Relaxed structures from a DFT study of cyclo[C(CHCH)CCHCHCH] adsorbed on Rh(211)

They can include metastable forms and reference structures, such as a clean host or a free molecule. Learned potentials proposed many of the starting structures, and made any amorphous part.

A slab (C7H5Rh72), relaxed in rev-vdW-DF2 with the first 36 atoms held:
84
Lattice="10.4379 0 0 -2.0876 10.227 0 0 0 25" pbc="T T F"
Rh 9.394 0.852 6
Rh 7.307 2.557 6
Rh 5.219 4.261 6
Rh 3.131 5.966 6
Rh 1.044 7.67 6
Rh -1.044 9.375 6
Rh 3.479 0 6.778
Rh 1.392 1.704 6.778
Rh -0.696 3.409 6.778
Rh 7.654 5.114 6.778
Rh 5.567 6.818 6.778
Rh 3.479 8.523 6.778
Rh 5.915 0.852 7.556
Rh 3.827 2.557 7.556
Rh 1.74 4.261 7.556
Rh -0.348 5.966 7.556
Rh 8.002 7.67 7.556
Rh 5.915 9.375 7.556
Rh 0 0 8.334
Rh 8.35 1.704 8.334
Rh 6.263 3.409 8.334
Rh 4.175 5.114 8.334
Rh 2.088 6.818 8.334
Rh 0 8.523 8.334
Rh 2.436 0.852 9.112
Rh 0.348 2.557 9.112
Rh 8.698 4.261 9.112
Rh 6.611 5.966 9.112
Rh 4.523 7.67 9.112
Rh 2.436 9.375 9.112
Rh 6.959 0 9.89
Rh 4.871 1.704 9.89
Rh 2.783 3.409 9.89
Rh 0.696 5.114 9.89
Rh -1.392 6.818 9.89
Rh 6.959 8.523 9.89
Rh 9.389 0.847 10.643
Rh 7.317 2.559 10.628
Rh 5.214 4.239 10.642
Rh 3.115 5.958 10.656
Rh 1.03 7.662 10.666
Rh -1.056 9.353 10.673
Rh 1.374 1.675 11.399
Rh 9.732 3.388 11.4
Rh 7.63 5.092 11.4
Rh 5.542 6.787 11.41
Rh 3.469 8.506 11.408
Rh 1.38 10.207 11.41
Rh 5.93 0.858 12.159
Rh 3.822 2.557 12.177
Rh 1.733 4.263 12.18
Rh -0.36 5.971 12.17
Rh 8.005 7.664 12.188
Rh 5.899 9.349 12.174
Rh 8.339 1.683 13.027
Rh 6.275 3.389 13.014
Rh 4.203 5.095 13.037
Rh 8.34 10.224 13.036
Rh 2.063 6.815 13.056
Rh -0.022 8.525 13.099
Rh 2.424 0.895 13.704
Rh 0.343 2.507 13.708
Rh 8.661 4.211 13.686
Rh 6.62 5.953 13.712
Rh 4.521 7.611 13.804
Rh 2.458 9.424 13.76
Rh 4.859 1.682 14.41
Rh 2.804 3.473 14.449
Rh 0.568 4.965 14.421
Rh 6.924 8.495 14.415
Rh 4.858 10.199 14.415
Rh 8.983 6.709 14.485
C 1.558 8.171 14.978
C 3.94 5.13 15.097
C 2.087 6.856 15.332
C 3.529 6.499 15.415
C 0.192 8.264 15.483
H 4.825 4.784 15.66
H -0.291 9.211 15.726
C 1.036 6.134 16.072
C -0.134 7.021 16.16
H 4.056 6.978 16.262
H 1.288 5.432 16.873
H -0.829 6.97 17.004

A slab (C7H5Rh72), relaxed in rev-vdW-DF2 with the first 36 atoms held:
84
Lattice="10.4379 0 0 -2.0876 10.227 0 0 0 25" pbc="T T F"
Rh 9.394 0.852 6
Rh 7.307 2.557 6
Rh 5.219 4.261 6
Rh 3.131 5.966 6
Rh 1.044 7.67 6
Rh -1.044 9.375 6
Rh 3.479 0 6.778
Rh 1.392 1.704 6.778
Rh -0.696 3.409 6.778
Rh 7.654 5.114 6.778
Rh 5.567 6.818 6.778
Rh 3.479 8.523 6.778
Rh 5.915 0.852 7.556
Rh 3.827 2.557 7.556
Rh 1.74 4.261 7.556
Rh -0.348 5.966 7.556
Rh 8.002 7.67 7.556
Rh 5.915 9.375 7.556
Rh 0 0 8.334
Rh 8.35 1.704 8.334
Rh 6.263 3.409 8.334
Rh 4.175 5.114 8.334
Rh 2.088 6.818 8.334
Rh 0 8.523 8.334
Rh 2.436 0.852 9.112
Rh 0.348 2.557 9.112
Rh 8.698 4.261 9.112
Rh 6.611 5.966 9.112
Rh 4.523 7.67 9.112
Rh 2.436 9.375 9.112
Rh 6.959 0 9.89
Rh 4.871 1.704 9.89
Rh 2.783 3.409 9.89
Rh 0.696 5.114 9.89
Rh -1.392 6.818 9.89
Rh 6.959 8.523 9.89
Rh 1.038 7.668 10.641
Rh -1.037 9.38 10.629
Rh 9.387 0.836 10.655
Rh 7.296 2.545 10.678
Rh 5.211 4.247 10.663
Rh 3.119 5.947 10.663
Rh 1.367 1.687 11.405
Rh 9.727 3.386 11.394
Rh 7.646 5.095 11.41
Rh 5.554 6.794 11.4
Rh 3.461 8.496 11.389
Rh 1.376 10.204 11.398
Rh 5.907 0.849 12.187
Rh 3.823 2.556 12.172
Rh 1.75 4.252 12.184
Rh -0.365 5.946 12.179
Rh 8.011 7.673 12.159
Rh 5.914 9.381 12.176
Rh 2.074 6.818 13.025
Rh -0.011 8.503 13.028
Rh -2.08 10.209 13.015
Rh 8.335 1.669 13.109
Rh 6.244 3.4 13.093
Rh 4.157 5.127 13.06
Rh 2.401 0.814 13.69
Rh 0.381 2.546 13.712
Rh 4.498 7.689 13.684
Rh 2.41 9.317 13.696
Rh 8.727 4.261 13.825
Rh 6.611 6.028 13.763
Rh 4.769 1.55 14.43
Rh 0.701 5.117 14.414
Rh 9.032 6.811 14.419
Rh 6.936 8.511 14.411
Rh 4.815 10.137 14.434
Rh 2.749 3.331 14.494
C 8.589 2.414 14.963
C 5.653 4.793 14.962
C 6.294 3.524 15.312
C 7.757 3.417 15.549
C 4.303 4.792 15.529
H 9.433 2.04 15.578
H 3.766 5.708 15.778
C 5.31 2.715 16.065
C 4.094 3.529 16.203
H 8.097 3.869 16.494
H 5.633 2.031 16.858
H 3.404 3.397 17.042

A slab (C7H5Rh72), relaxed in rev-vdW-DF2 with the first 36 atoms held:
84
Lattice="10.4379 0 0 -2.0876 10.227 0 0 0 25" pbc="T T F"
Rh 9.394 0.852 6
Rh 7.307 2.557 6
Rh 5.219 4.261 6
Rh 3.131 5.966 6
Rh 1.044 7.67 6
Rh -1.044 9.375 6
Rh 3.479 0 6.778
Rh 1.392 1.704 6.778
Rh -0.696 3.409 6.778
Rh 7.654 5.114 6.778
Rh 5.567 6.818 6.778
Rh 3.479 8.523 6.778
Rh 5.915 0.852 7.556
Rh 3.827 2.557 7.556
Rh 1.74 4.261 7.556
Rh -0.348 5.966 7.556
Rh 8.002 7.67 7.556
Rh 5.915 9.375 7.556
Rh 0 0 8.334
Rh 8.35 1.704 8.334
Rh 6.263 3.409 8.334
Rh 4.175 5.114 8.334
Rh 2.088 6.818 8.334
Rh 0 8.523 8.334
Rh 2.436 0.852 9.112
Rh 0.348 2.557 9.112
Rh 8.698 4.261 9.112
Rh 6.611 5.966 9.112
Rh 4.523 7.67 9.112
Rh 2.436 9.375 9.112
Rh 6.959 0 9.89
Rh 4.871 1.704 9.89
Rh 2.783 3.409 9.89
Rh 0.696 5.114 9.89
Rh -1.392 6.818 9.89
Rh 6.959 8.523 9.89
Rh 7.301 2.54 10.642
Rh 5.195 4.26 10.644
Rh 1.041 7.671 10.637
Rh -1.041 9.374 10.636
Rh 9.385 0.832 10.654
Rh 3.121 5.945 10.676
Rh 1.372 1.682 11.401
Rh 9.716 3.388 11.411
Rh 7.642 5.097 11.405
Rh 5.551 6.792 11.415
Rh 3.463 8.503 11.392
Rh 1.372 10.209 11.399
Rh 5.894 0.857 12.188
Rh 3.822 2.555 12.176
Rh 1.746 4.258 12.2
Rh -0.353 5.959 12.167
Rh 7.999 7.668 12.17
Rh 5.911 9.386 12.182
Rh 6.253 3.417 12.892
Rh 2.067 6.826 13.023
Rh -0.013 8.513 13.039
Rh 8.345 10.216 13.025
Rh 8.336 1.704 13.115
Rh 4.149 5.122 13.207
Rh 2.442 0.819 13.695
Rh 0.356 2.523 13.69
Rh 4.505 7.726 13.689
Rh 2.411 9.362 13.694
Rh 8.676 4.217 13.808
Rh 6.648 5.944 13.798
Rh 0.642 5.079 14.409
Rh 9.02 6.768 14.41
Rh 6.93 8.491 14.412
Rh 4.827 10.173 14.439
Rh 4.896 1.721 14.501
Rh 2.657 3.317 14.478
C 8.079 2.634 14.985
C 5.546 4.784 14.992
C 4.256 5.283 15.427
H 8.899 2.262 15.626
C 5.679 3.419 15.6
H 4.035 6.342 15.612
C 6.795 2.508 15.669
C 3.533 4.24 16.163
C 4.437 3.118 16.297
H 6.812 1.896 16.583
H 2.766 4.476 16.905
H 4.339 2.364 17.08

A slab (C7H5Rh72), relaxed in rev-vdW-DF2 with the first 36 atoms held:
84
Lattice="10.4379 0 0 -2.0876 10.227 0 0 0 25" pbc="T T F"
Rh 9.394 0.852 6
Rh 7.307 2.557 6
Rh 5.219 4.261 6
Rh 3.131 5.966 6
Rh 1.044 7.67 6
Rh -1.044 9.375 6
Rh 3.479 0 6.778
Rh 1.392 1.704 6.778
Rh -0.696 3.409 6.778
Rh 7.654 5.114 6.778
Rh 5.567 6.818 6.778
Rh 3.479 8.523 6.778
Rh 5.915 0.852 7.556
Rh 3.827 2.557 7.556
Rh 1.74 4.261 7.556
Rh -0.348 5.966 7.556
Rh 8.002 7.67 7.556
Rh 5.915 9.375 7.556
Rh 0 0 8.334
Rh 8.35 1.704 8.334
Rh 6.263 3.409 8.334
Rh 4.175 5.114 8.334
Rh 2.088 6.818 8.334
Rh 0 8.523 8.334
Rh 2.436 0.852 9.112
Rh 0.348 2.557 9.112
Rh 8.698 4.261 9.112
Rh 6.611 5.966 9.112
Rh 4.523 7.67 9.112
Rh 2.436 9.375 9.112
Rh 6.959 0 9.89
Rh 4.871 1.704 9.89
Rh 2.783 3.409 9.89
Rh 0.696 5.114 9.89
Rh -1.392 6.818 9.89
Rh 6.959 8.523 9.89
Rh 9.389 0.827 10.644
Rh 7.301 2.543 10.645
Rh 1.043 7.668 10.641
Rh -1.038 9.37 10.635
Rh 5.203 4.256 10.654
Rh 3.121 5.95 10.671
Rh 1.37 1.682 11.399
Rh 9.721 3.395 11.4
Rh 7.64 5.094 11.413
Rh 5.554 6.795 11.428
Rh 3.465 8.5 11.399
Rh 1.38 10.206 11.396
Rh 5.906 0.863 12.183
Rh 3.812 2.554 12.165
Rh 1.743 4.261 12.185
Rh -0.351 5.961 12.167
Rh 7.998 7.667 12.173
Rh 5.907 9.39 12.195
Rh 8.361 1.696 13.029
Rh 6.222 3.42 12.988
Rh 2.083 6.827 13.033
Rh -0.009 8.508 13.034
Rh 8.353 10.204 13.02
Rh 4.139 5.126 13.12
Rh 2.411 0.804 13.682
Rh 0.369 2.533 13.69
Rh 4.517 7.734 13.709
Rh 2.436 9.354 13.702
Rh 8.72 4.202 13.809
Rh 6.672 5.913 13.812
Rh 0.674 5.094 14.411
Rh 9.039 6.767 14.412
Rh 6.937 8.477 14.416
Rh 6.952 0.077 14.483
Rh 4.761 1.609 14.478
Rh 2.691 3.301 14.464
C 5.815 4.437 14.927
C 8.402 2.511 14.96
C 4.476 4.899 15.334
H 9.282 2.135 15.521
C 5.999 3.103 15.582
H 4.279 5.954 15.562
C 7.176 2.248 15.676
C 3.825 3.874 16.151
C 4.775 2.784 16.303
H 7.257 1.702 16.63
H 3.099 4.13 16.929
H 4.725 2.061 17.121
